Relaxed structures: R3m Ga3PO7(11-20) on Fm-3m K2SnCl6(100)

3 cells of Ga3PO7(11-20) on 2 of K2SnCl6(100), with [0001] along [011]; the film is strained by +3.7% and +2.2% in the plane and −2.7% along its normal. The learned potential PET-MAD placed the film on the substrate, for up to three pairs of terminations. DFT then relaxed up to 6 Å on each side of the interface, with the rest of the substrate held and the rest of the film rigid, and the same atoms of each slab alone.

The interface (48 Cl, 45 Ga, 16 K, 105 O, 15 P and 8 Sn atoms), relaxed in r2SCAN+rVV10:
237
Lattice="6.9867 0 0 0 13.9734 0 0 0 53.76" pbc="T T F"
Cl 3.451 3.485 6.853
Cl 3.451 10.472 6.853
K 3.434 0.003 7.437
K 3.434 6.99 7.437
Cl 5.215 1.758 9.323
Sn 3.499 3.489 9.308
Cl 5.213 5.22 9.319
Cl 5.215 8.745 9.323
Sn 3.499 10.476 9.308
Cl 5.213 12.207 9.319
Cl 1.774 1.766 9.386
Cl 1.776 5.216 9.38
Cl 1.774 8.753 9.386
Cl 1.776 12.202 9.38
K 0.007 3.494 11.802
Cl 3.533 3.496 11.756
K 0.007 10.481 11.802
Cl 3.533 10.483 11.756
K 3.5 -0.001 11.895
Cl 6.978 -0.001 11.865
K 3.5 6.986 11.895
Cl 6.978 6.986 11.865
Sn 0 0 14.307
Cl 1.723 1.723 14.307
Cl 5.264 1.723 14.307
Cl 1.723 5.264 14.307
Cl 5.264 5.264 14.307
Sn 0 6.987 14.307
Cl 1.723 8.71 14.307
Cl 5.264 8.71 14.307
Cl 1.723 12.251 14.307
Cl 5.264 12.251 14.307
Cl 0 0 16.743
Cl 0 6.987 16.743
K 3.493 0 16.777
K 0 3.493 16.777
Cl 3.493 3.493 16.811
K 3.493 6.987 16.777
K 0 10.48 16.777
Cl 3.493 10.48 16.811
Cl 1.77 1.77 19.247
Cl 5.216 1.77 19.247
Sn 3.493 3.493 19.247
Cl 1.77 5.216 19.247
Cl 5.216 5.216 19.247
Cl 1.77 8.757 19.247
Cl 5.216 8.757 19.247
Sn 3.493 10.48 19.247
Cl 1.77 12.203 19.247
Cl 5.216 12.203 19.247
K 0.06 3.315 21.55
K 3.898 6.923 21.6
Cl 3.436 3.523 21.678
Cl 3.456 10.52 21.702
Cl 0.185 13.849 21.77
K 3.505 13.849 21.777
K 0.095 10.481 21.959
Cl 0.948 7.338 22.236
Cl 5.718 5.224 23.631
Cl 5.087 1.598 23.947
Cl 5.201 8.589 23.912
Sn 0.002 0.09 24.179
Cl 1.426 2.049 24.221
Cl 5.486 12.194 24.315
Sn 0.072 7.135 24.495
Cl 1.889 12.658 24.62
Cl 1.705 5.583 25.345
Cl 1.264 9.027 25.316
K 6.219 3.589 26.329
Cl 5.562 6.528 26.569
Cl 6.521 0.599 26.733
K 3.267 10.583 27.638
O 1.289 3.379 28.348
O 2.426 13.158 28.292
O 4.544 3.939 28.422
Ga 0.746 13.654 28.376
O 6.842 8.781 28.479
Ga 5.878 7.339 28.677
O 4.004 7.68 28.834
O 6.45 12.422 28.766
Ga 2.886 4.111 28.953
O 1.033 1.139 29.591
P 0.906 2.647 29.695
O 6.41 5.932 29.826
O 4.397 1.014 29.887
O 4.281 11.975 29.943
Ga 3.247 13.625 29.867
O 1.724 7.35 30.012
Ga 0.616 9.326 30.036
O 2.229 10.116 29.953
O 6.495 3.003 30.139
Ga 5.288 4.493 30.056
O 3.425 5.594 30.073
P 3.239 7.172 30.064
P 5.825 11.996 30.111
O 6.295 10.625 30.511
O 1.985 3.292 30.619
O 6.125 13.04 31.182
O 3.838 7.747 31.327
O 2.114 12.881 31.276
Ga 5.15 1.714 31.382
O 4.446 3.545 31.447
Ga 0.467 6.543 31.408
O 6.696 8.24 31.389
Ga 2.814 11.072 31.372
Ga 5.143 8.826 32.245
O 6.831 1.319 32.261
Ga 2.884 4.144 32.276
Ga 0.591 13.488 32.26
O 1.979 5.822 32.356
O 4.347 10.541 32.356
O 3.788 1.089 32.525
O 6.118 5.678 32.464
O 1.455 10.404 32.521
P 3.352 0.337 33.761
O 1.764 0.367 33.757
Ga 0.522 2.224 33.759
O 2.095 3.276 33.758
O 6.132 3.534 33.765
O 4.093 5.025 33.757
P 5.681 4.995 33.761
Ga 2.851 6.882 33.759
O 4.424 7.934 33.758
O 1.474 8.191 33.765
P 1.023 9.652 33.761
O 6.421 9.683 33.757
Ga 5.18 11.54 33.759
O 6.753 12.592 33.758
O 3.803 12.849 33.765
O 3.769 1.092 35.01
O 6.098 5.75 35.01
O 1.44 10.408 35.01
O 6.744 1.236 35.209
O 2.086 5.894 35.209
O 4.415 10.552 35.209
Ga 2.827 4.134 35.285
Ga 5.156 8.792 35.285
Ga 0.498 13.45 35.285
Ga 5.156 1.807 36.068
O 4.414 3.568 36.149
Ga 0.499 6.465 36.068
O 6.743 8.226 36.149
Ga 2.828 11.123 36.068
O 2.085 12.884 36.149
O 1.443 3.412 36.345
O 3.772 8.07 36.345
O 6.101 12.728 36.345
O 4.424 0.947 37.596
O 1.474 1.205 37.603
P 1.023 2.666 37.598
O 6.421 2.696 37.594
Ga 5.18 4.553 37.597
O 6.753 5.605 37.596
O 3.803 5.862 37.603
P 3.352 7.324 37.598
O 1.764 7.354 37.594
Ga 0.522 9.211 37.597
O 2.095 10.263 37.596
O 6.132 10.52 37.603
O 4.093 12.012 37.594
P 5.681 11.981 37.598
Ga 2.851 13.869 37.597
O 1.44 3.421 38.847
O 3.769 8.079 38.847
O 6.098 12.736 38.847
O 4.415 3.565 39.046
O 6.744 8.223 39.046
O 2.086 12.881 39.046
Ga 5.156 1.805 39.122
Ga 0.498 6.463 39.122
Ga 2.827 11.121 39.122
Ga 2.828 4.136 39.906
Ga 5.156 8.794 39.906
Ga 0.499 13.452 39.906
O 6.743 1.24 39.987
O 2.085 5.897 39.987
O 4.414 10.555 39.987
O 3.772 1.083 40.182
O 6.101 5.741 40.182
O 1.443 10.399 40.182
P 3.352 0.337 41.436
O 1.764 0.367 41.432
Ga 0.522 2.224 41.435
O 2.095 3.276 41.433
O 6.132 3.534 41.44
O 4.093 5.025 41.432
P 5.681 4.995 41.436
Ga 2.851 6.882 41.435
O 4.424 7.934 41.433
O 1.474 8.191 41.44
P 1.023 9.652 41.436
O 6.421 9.683 41.432
Ga 5.18 11.54 41.435
O 6.753 12.592 41.433
O 3.803 12.849 41.44
O 3.782 1.097 42.671
O 6.111 5.755 42.671
O 1.454 10.413 42.671
O 6.728 1.218 42.882
Ga 2.884 4.145 42.928
O 2.071 5.876 42.882
Ga 5.213 8.803 42.928
O 4.399 10.534 42.882
Ga 0.555 13.46 42.928
Ga 5.126 1.808 43.813
Ga 0.468 6.466 43.813
Ga 2.797 11.124 43.813
O 4.419 3.618 43.895
O 6.748 8.276 43.895
O 2.09 12.934 43.895
O 1.733 3.113 44.074
O 4.062 7.771 44.074
O 6.391 12.429 44.074
O 6.47 2.798 45.152
O 1.812 7.455 45.152
O 4.141 12.113 45.152
O 4.491 0.979 45.284
P 0.977 2.561 45.254
Ga 5.516 4.451 45.288
O 6.82 5.637 45.284
P 3.306 7.219 45.254
Ga 0.858 9.108 45.288
O 2.162 10.294 45.284
P 5.635 11.877 45.254
Ga 3.187 13.766 45.288
O 1.123 1.028 45.372
O 3.452 5.686 45.372
O 5.781 10.343 45.372
Ga 3.075 4.147 46.419
Ga 5.404 8.805 46.419
Ga 0.746 13.463 46.419
O 1.545 3.24 46.551
O 3.874 7.898 46.551
O 6.203 12.556 46.551
O 4.715 3.967 46.897
O 0.058 8.625 46.897
O 2.387 13.283 46.897

The strained slab of R3m Ga3PO7(11-20) alone (45 Ga, 105 O and 15 P atoms), relaxed in r2SCAN+rVV10:
165
Lattice="6.9867 0 0 0 13.9734 0 0 0 32" pbc="T T F"
O 2.543 13.43 6.692
O 1.269 3.343 6.846
O 6.89 8.632 6.768
O 4.544 3.94 6.87
O 6.376 12.571 7.112
Ga 0.898 13.491 7.181
O 4.028 7.561 7.323
Ga 2.891 4.013 7.384
Ga 5.855 7.511 7.61
O 0.854 1.135 8.089
P 0.883 2.642 8.187
Ga 0.734 9.379 8.19
O 4.536 1.073 8.345
O 6.434 5.883 8.302
O 2.303 10.158 8.322
Ga 3.404 13.695 8.284
O 4.285 12.012 8.383
Ga 5.281 4.47 8.465
P 3.194 7.102 8.531
O 1.696 7.378 8.463
P 5.819 11.988 8.461
O 3.313 5.532 8.56
O 6.54 3.09 8.742
O 6.318 10.592 8.683
O 2.035 3.171 9.1
O 6.523 8.196 9.583
O 2.091 12.914 9.602
O 6.205 12.941 9.584
Ga 0.465 6.532 9.85
O 3.782 7.691 9.801
Ga 2.825 11.095 9.754
Ga 5.185 1.792 9.866
O 4.453 3.579 9.917
O 6.824 1.291 10.727
Ga 2.864 4.15 10.682
Ga 5.101 8.82 10.652
O 4.381 10.561 10.739
Ga 0.606 13.491 10.688
O 1.947 5.822 10.816
O 3.796 1.077 10.939
O 6.118 5.721 10.914
O 1.473 10.402 10.935
P 3.36 0.343 12.183
O 1.772 0.373 12.18
Ga 0.53 2.23 12.182
O 2.103 3.282 12.181
O 6.141 3.539 12.188
O 4.101 5.031 12.18
P 5.689 5 12.183
Ga 2.859 6.888 12.182
O 4.432 7.939 12.181
O 1.483 8.197 12.188
P 1.031 9.658 12.183
O 6.43 9.688 12.18
Ga 5.188 11.546 12.182
O 6.761 12.597 12.181
O 3.812 12.855 12.188
O 3.777 1.098 13.432
O 6.106 5.755 13.432
O 1.448 10.413 13.432
O 6.752 1.242 13.631
O 2.094 5.9 13.631
O 4.423 10.558 13.631
Ga 2.836 4.14 13.707
Ga 5.165 8.797 13.707
Ga 0.507 13.455 13.707
Ga 5.165 1.813 14.491
Ga 0.507 6.471 14.491
Ga 2.836 11.128 14.491
O 4.422 3.574 14.572
O 6.751 8.232 14.572
O 2.093 12.89 14.572
O 1.452 3.418 14.768
O 3.781 8.076 14.768
O 6.11 12.734 14.768
O 4.432 0.953 16.018
O 1.483 1.21 16.025
P 1.031 2.671 16.021
O 6.43 2.702 16.017
Ga 5.188 4.559 16.02
O 6.761 5.611 16.018
O 3.812 5.868 16.025
P 3.36 7.329 16.021
O 1.772 7.359 16.017
Ga 0.53 9.216 16.02
O 2.103 10.268 16.018
O 6.141 10.526 16.025
O 4.101 12.017 16.017
P 5.689 11.987 16.021
Ga 2.859 13.874 16.02
O 1.448 3.427 17.27
O 3.777 8.084 17.27
O 6.106 12.742 17.27
Ga 5.165 1.811 17.545
O 4.423 3.571 17.469
Ga 0.507 6.469 17.545
O 6.752 8.229 17.469
Ga 2.836 11.126 17.545
O 2.094 12.887 17.469
Ga 2.836 4.142 18.329
Ga 5.165 8.8 18.329
Ga 0.507 13.457 18.329
O 6.751 1.245 18.409
O 2.093 5.903 18.409
O 4.422 10.561 18.409
O 3.781 1.089 18.605
O 6.11 5.747 18.605
O 1.452 10.405 18.605
P 3.36 0.343 19.858
O 1.772 0.373 19.855
Ga 0.53 2.23 19.857
O 2.103 3.282 19.856
O 6.141 3.539 19.863
O 4.101 5.031 19.855
P 5.689 5 19.858
Ga 2.859 6.888 19.857
O 4.432 7.939 19.856
O 1.483 8.197 19.863
P 1.031 9.658 19.858
O 6.43 9.688 19.855
Ga 5.188 11.546 19.857
O 6.761 12.597 19.856
O 3.812 12.855 19.863
O 3.791 1.103 21.094
O 6.12 5.761 21.094
O 1.462 10.419 21.094
O 6.737 1.224 21.305
O 2.079 5.882 21.305
O 4.408 10.54 21.305
Ga 2.892 4.151 21.351
Ga 5.221 8.808 21.351
Ga 0.563 13.466 21.351
Ga 5.135 1.814 22.236
Ga 0.477 6.472 22.236
Ga 2.806 11.13 22.236
O 4.428 3.624 22.318
O 6.756 8.282 22.318
O 2.099 12.939 22.318
O 1.742 3.119 22.497
O 4.071 7.777 22.497
O 6.399 12.434 22.497
O 6.478 2.803 23.575
O 1.821 7.461 23.575
O 4.149 12.119 23.575
O 4.499 0.984 23.707
P 0.986 2.567 23.677
Ga 5.524 4.456 23.711
O 6.828 5.642 23.707
P 3.314 7.225 23.677
Ga 0.866 9.114 23.711
O 2.17 10.3 23.707
P 5.643 11.883 23.677
Ga 3.195 13.772 23.711
O 1.132 1.034 23.794
O 3.461 5.691 23.794
O 5.79 10.349 23.794
Ga 3.083 4.153 24.841
Ga 5.412 8.81 24.841
Ga 0.755 13.468 24.841
O 1.553 3.246 24.974
O 3.882 7.904 24.974
O 6.211 12.562 24.974
O 4.724 3.973 25.319
O 0.066 8.631 25.319
O 2.395 13.289 25.319

The interface (48 Cl, 45 Ga, 16 K, 105 O, 15 P and 8 Sn atoms), relaxed in r2SCAN+rVV10:
237
Lattice="6.9867 0 0 0 13.9734 0 0 0 53.76" pbc="T T F"
Cl 3.451 3.485 6.992
Cl 3.451 10.472 6.992
K 3.434 0.003 7.576
K 3.434 6.99 7.576
Sn 3.499 3.489 9.447
Sn 3.499 10.476 9.447
Cl 1.774 1.766 9.524
Cl 5.215 1.758 9.462
Cl 1.776 5.216 9.519
Cl 5.213 5.22 9.458
Cl 5.215 8.745 9.462
Cl 1.774 8.753 9.524
Cl 1.776 12.202 9.519
Cl 5.213 12.207 9.458
K 0.007 3.494 11.94
Cl 3.533 3.496 11.895
K 0.007 10.481 11.94
Cl 3.533 10.483 11.895
K 3.5 -0.001 12.034
Cl 6.978 -0.001 12.004
K 3.5 6.986 12.034
Cl 6.978 6.986 12.004
Sn 0 0 14.446
Cl 1.723 1.723 14.446
Cl 5.264 1.723 14.446
Cl 1.723 5.264 14.446
Cl 5.264 5.264 14.446
Sn 0 6.987 14.446
Cl 1.723 8.71 14.446
Cl 5.264 8.71 14.446
Cl 1.723 12.251 14.446
Cl 5.264 12.251 14.446
Cl 0 0 16.882
K 3.493 0 16.916
K 0 3.493 16.916
Cl 3.493 3.493 16.95
Cl 0 6.987 16.882
K 3.493 6.987 16.916
K 0 10.48 16.916
Cl 3.493 10.48 16.95
Cl 1.77 1.77 19.386
Cl 5.216 1.77 19.386
Sn 3.493 3.493 19.386
Cl 1.77 5.216 19.386
Cl 5.216 5.216 19.386
Cl 1.77 8.757 19.386
Cl 5.216 8.757 19.386
Sn 3.493 10.48 19.386
Cl 1.77 12.203 19.386
Cl 5.216 12.203 19.386
K 3.424 0.102 21.805
K 3.468 6.965 21.819
Cl 3.539 10.369 21.803
K 6.925 10.409 21.765
Cl 0.038 0.423 21.862
Cl 3.493 3.527 21.862
K 0.036 3.563 22.102
Cl 6.729 6.771 22.149
Cl 1.6 12.088 23.824
Cl 5.145 12.508 23.929
Cl 1.935 8.41 24.215
Sn 0.091 13.96 24.243
Cl 5.611 9.171 24.471
Cl 1.97 1.42 24.609
Sn 6.898 7.128 24.565
Cl 5.557 1.829 24.688
Cl 1.191 5.125 24.962
Cl 4.885 5.904 25.05
K 3.557 11.072 26.397
Cl 0.137 12.957 26.594
Cl 0.343 7.72 27.146
K 5.568 3.432 27.354
O 5.512 10.694 28.21
O 0.605 1.8 28.346
O 3.225 6.313 28.291
Ga 6.213 9.078 28.448
O 2.332 10.184 28.399
Ga 6.81 0.22 28.472
O 4.946 0.613 28.504
O 0.395 5.058 28.784
Ga 2.224 5.073 29.039
O 2.813 3.437 29.675
O 5.404 8.004 29.744
O 0.286 12.82 29.654
P 4.212 0.291 29.838
O 2.678 0.471 29.761
O 5.1 4.781 29.85
Ga 3.766 7.185 29.79
P 1.976 9.818 29.786
Ga 5.866 11.57 29.797
Ga 1.457 2.155 29.924
O 0.379 9.652 29.883
P 6.605 4.791 30.119
O 4.477 12.779 30.12
O 2.552 8.479 30.288
O 0.127 3.44 30.616
O 4.716 1.244 30.925
O 2.243 10.877 30.88
O 2.828 5.854 30.992
O 6.91 5.926 31.094
Ga 3.776 4.083 31.239
O 5.229 10.518 31.232
Ga 1.376 13.342 31.204
O 0.657 1.105 31.273
Ga 6.072 8.833 31.36
Ga 6.101 1.86 32.08
Ga 1.389 6.524 32.111
Ga 3.677 11.219 32.071
O 0.631 8.26 32.225
O 2.921 12.952 32.221
O 2.378 3.405 32.334
O 5.202 3.559 32.3
O 4.67 8.022 32.309
O 0.014 12.668 32.312
O 5.328 0.969 33.606
O 2.378 1.227 33.614
O 0.339 2.718 33.605
P 1.927 2.688 33.609
Ga 6.084 4.575 33.608
O 0.67 5.627 33.606
O 4.707 5.885 33.614
P 4.256 7.346 33.609
O 2.668 7.376 33.605
Ga 1.426 9.233 33.608
O 2.999 10.285 33.606
O 0.05 10.542 33.614
O 4.997 12.034 33.605
P 6.585 12.004 33.609
Ga 3.755 13.891 33.608
O 2.344 3.443 34.858
O 4.673 8.101 34.858
O 0.015 12.759 34.858
Ga 6.06 1.827 35.133
O 5.319 3.587 35.057
Ga 1.402 6.485 35.133
O 0.661 8.245 35.057
Ga 3.731 11.143 35.133
O 2.99 12.903 35.057
Ga 3.732 4.158 35.917
Ga 6.06 8.816 35.917
Ga 1.403 13.474 35.917
O 0.66 1.262 35.998
O 2.989 5.92 35.998
O 5.318 10.577 35.998
O 4.676 1.105 36.193
O 0.018 5.763 36.193
O 2.347 10.421 36.193
O 2.668 0.389 37.443
P 4.256 0.359 37.447
Ga 1.426 2.246 37.445
O 2.999 3.298 37.444
O 4.997 5.047 37.443
P 6.585 5.017 37.447
Ga 3.755 6.904 37.445
O 5.328 7.956 37.444
O 0.339 9.705 37.443
P 1.927 9.675 37.447
Ga 6.084 11.562 37.445
O 0.67 12.614 37.444
O 0.05 3.556 37.451
O 2.378 8.213 37.451
O 4.707 12.871 37.451
O 4.673 1.114 38.696
O 0.015 5.772 38.696
O 2.344 10.43 38.696
O 0.661 1.258 38.895
O 2.99 5.916 38.895
O 5.319 10.574 38.895
Ga 3.731 4.156 38.971
Ga 6.06 8.814 38.971
Ga 1.402 13.472 38.971
Ga 6.06 1.829 39.755
O 5.318 3.591 39.835
Ga 1.403 6.487 39.755
O 0.66 8.248 39.835
Ga 3.732 11.145 39.755
O 2.989 12.906 39.835
O 2.347 3.434 40.031
O 4.676 8.092 40.031
O 0.018 12.75 40.031
O 5.328 0.969 41.281
O 2.378 1.227 41.289
O 0.339 2.718 41.28
P 1.927 2.688 41.284
Ga 6.084 4.575 41.283
O 0.67 5.627 41.281
O 4.707 5.885 41.289
P 4.256 7.346 41.284
O 2.668 7.376 41.28
Ga 1.426 9.233 41.283
O 2.999 10.285 41.281
O 0.05 10.542 41.289
O 4.997 12.034 41.28
P 6.585 12.004 41.284
Ga 3.755 13.891 41.283
O 2.334 3.405 42.567
O 5.258 3.583 42.631
O 4.663 8.062 42.567
O 0.6 8.241 42.631
O 0.005 12.72 42.567
O 2.929 12.899 42.631
Ga 5.992 1.84 42.845
Ga 1.334 6.498 42.845
Ga 3.663 11.156 42.845
Ga 3.744 4.175 43.516
Ga 6.072 8.832 43.516
Ga 1.415 13.49 43.516
O 0.573 1.225 43.744
O 2.902 5.883 43.744
O 5.231 10.54 43.744
O 4.533 1.312 43.894
O 6.862 5.97 43.894
O 2.204 10.627 43.894
O 6.986 3.621 44.706
O 2.328 8.279 44.706
O 4.657 12.937 44.706
O 2.618 0.281 45.037
O 4.947 4.938 45.037
O 0.289 9.596 45.037
P 4.239 0.398 45.111
Ga 1.274 2.407 45.106
P 6.568 5.056 45.111
Ga 3.603 7.065 45.106
P 1.91 9.714 45.111
Ga 5.932 11.723 45.106
O 2.899 3.354 45.169
O 5.228 8.012 45.169
O 0.57 12.669 45.169
Ga 3.49 4.626 46.26
Ga 5.819 9.284 46.26
Ga 1.161 13.941 46.26
O 4.697 0.865 46.427
O 0.04 5.522 46.427
O 2.369 10.18 46.427
O 0.956 1.611 46.757
O 3.285 6.269 46.757
O 5.614 10.927 46.757

The strained slab of R3m Ga3PO7(11-20) alone (45 Ga, 105 O and 15 P atoms), relaxed in r2SCAN+rVV10:
165
Lattice="6.9867 0 0 0 13.9734 0 0 0 32" pbc="T T F"
O 5.591 10.939 6.742
O 0.747 1.736 6.812
O 3.114 6.387 6.794
O 2.442 9.998 6.932
O 4.921 0.518 7.115
O 0.351 5.171 7.24
Ga 5.924 9.301 7.174
Ga 6.75 0.387 7.265
Ga 2.176 5.045 7.407
O 2.778 3.492 8.188
O 5.373 7.965 8.221
O 0.324 12.857 8.167
Ga 3.721 7.105 8.34
P 2.009 9.726 8.307
O 2.652 0.436 8.376
Ga 1.436 2.238 8.436
O 5.043 4.94 8.392
O 0.391 9.552 8.387
Ga 5.894 11.686 8.417
P 4.178 0.292 8.461
P 6.562 4.859 8.556
O 2.573 8.429 8.941
O 4.512 12.822 8.875
O 0.029 3.462 9
O 2.227 10.841 9.377
O 4.657 1.326 9.477
O 2.858 5.862 9.585
O 6.936 5.928 9.592
O 0.569 1.13 9.723
Ga 3.768 4.142 9.742
O 5.235 10.486 9.722
Ga 1.393 13.392 9.742
Ga 6.1 8.806 9.903
Ga 6.066 1.91 10.606
Ga 1.4 6.519 10.619
Ga 3.65 11.21 10.565
O 2.369 3.389 10.831
O 5.196 3.594 10.812
O 4.686 8.027 10.825
O 0.625 8.247 10.777
O 0.008 12.67 10.811
O 2.866 12.93 10.797
O 5.333 0.978 12.122
O 2.384 1.235 12.129
O 0.344 2.727 12.121
P 1.932 2.696 12.125
Ga 6.089 4.584 12.123
O 0.676 5.636 12.122
O 4.713 5.893 12.129
O 2.673 7.385 12.121
P 4.261 7.354 12.125
Ga 1.431 9.242 12.123
O 3.004 10.293 12.122
O 0.055 10.551 12.129
O 5.002 12.042 12.121
P 6.59 12.012 12.125
Ga 3.76 13.899 12.123
O 2.35 3.452 13.374
O 4.679 8.11 13.374
O 0.021 12.767 13.374
Ga 6.066 1.836 13.649
O 5.324 3.596 13.573
Ga 1.408 6.494 13.649
O 0.666 8.254 13.573
Ga 3.737 11.151 13.649
O 2.995 12.912 13.573
Ga 3.737 4.167 14.433
Ga 6.066 8.825 14.433
Ga 1.408 13.482 14.433
O 0.665 1.27 14.513
O 2.994 5.928 14.513
O 5.323 10.586 14.513
O 4.682 1.114 14.709
O 0.024 5.772 14.709
O 2.353 10.43 14.709
O 2.673 0.398 15.959
P 4.261 0.368 15.962
Ga 1.431 2.255 15.961
O 3.004 3.307 15.96
O 0.055 3.564 15.967
P 6.59 5.025 15.962
O 5.002 5.056 15.959
Ga 3.76 6.913 15.961
O 5.333 7.965 15.96
O 2.384 8.222 15.967
O 0.344 9.713 15.959
P 1.932 9.683 15.962
Ga 6.089 11.57 15.961
O 0.676 12.622 15.96
O 4.713 12.88 15.967
O 4.679 1.123 17.211
O 0.021 5.78 17.211
O 2.35 10.438 17.211
O 0.666 1.267 17.41
O 2.995 5.925 17.41
O 5.324 10.583 17.41
Ga 3.737 4.165 17.486
Ga 6.066 8.822 17.486
Ga 1.408 13.48 17.486
Ga 6.066 1.838 18.27
Ga 1.408 6.496 18.27
Ga 3.737 11.153 18.27
O 5.323 3.599 18.351
O 0.665 8.257 18.351
O 2.994 12.915 18.351
O 2.353 3.443 18.547
O 4.682 8.101 18.547
O 0.024 12.759 18.547
O 5.333 0.978 19.797
O 2.384 1.235 19.804
O 0.344 2.727 19.796
P 1.932 2.696 19.8
Ga 6.089 4.584 19.799
O 0.676 5.636 19.797
O 4.713 5.893 19.804
O 2.673 7.385 19.796
P 4.261 7.354 19.8
Ga 1.431 9.242 19.799
O 3.004 10.293 19.797
O 0.055 10.551 19.804
O 5.002 12.042 19.796
P 6.59 12.012 19.8
Ga 3.76 13.899 19.799
O 2.339 3.413 21.083
O 5.263 3.592 21.147
O 4.668 8.071 21.083
O 0.605 8.249 21.147
O 0.01 12.729 21.083
O 2.934 12.907 21.147
Ga 5.998 1.849 21.36
Ga 1.34 6.507 21.36
Ga 3.669 11.164 21.36
Ga 3.749 4.183 22.031
Ga 6.078 8.841 22.031
Ga 1.42 13.499 22.031
O 0.579 1.233 22.259
O 2.908 5.891 22.259
O 5.236 10.549 22.259
O 4.539 1.321 22.41
O 6.867 5.978 22.41
O 2.21 10.636 22.41
O 0.005 3.63 23.222
O 2.334 8.287 23.222
O 4.663 12.945 23.222
O 2.624 0.289 23.552
P 4.244 0.407 23.626
Ga 1.28 2.416 23.622
O 4.952 4.947 23.552
P 6.573 5.065 23.626
Ga 3.608 7.074 23.622
O 0.295 9.605 23.552
P 1.915 9.722 23.626
Ga 5.937 11.732 23.622
O 2.905 3.362 23.685
O 5.234 8.02 23.685
O 0.576 12.678 23.685
Ga 3.496 4.634 24.775
Ga 5.825 9.292 24.775
Ga 1.167 13.95 24.775
O 4.703 0.873 24.942
O 0.045 5.531 24.942
O 2.374 10.189 24.942
O 0.962 1.62 25.272
O 3.291 6.278 25.272
O 5.62 10.935 25.272
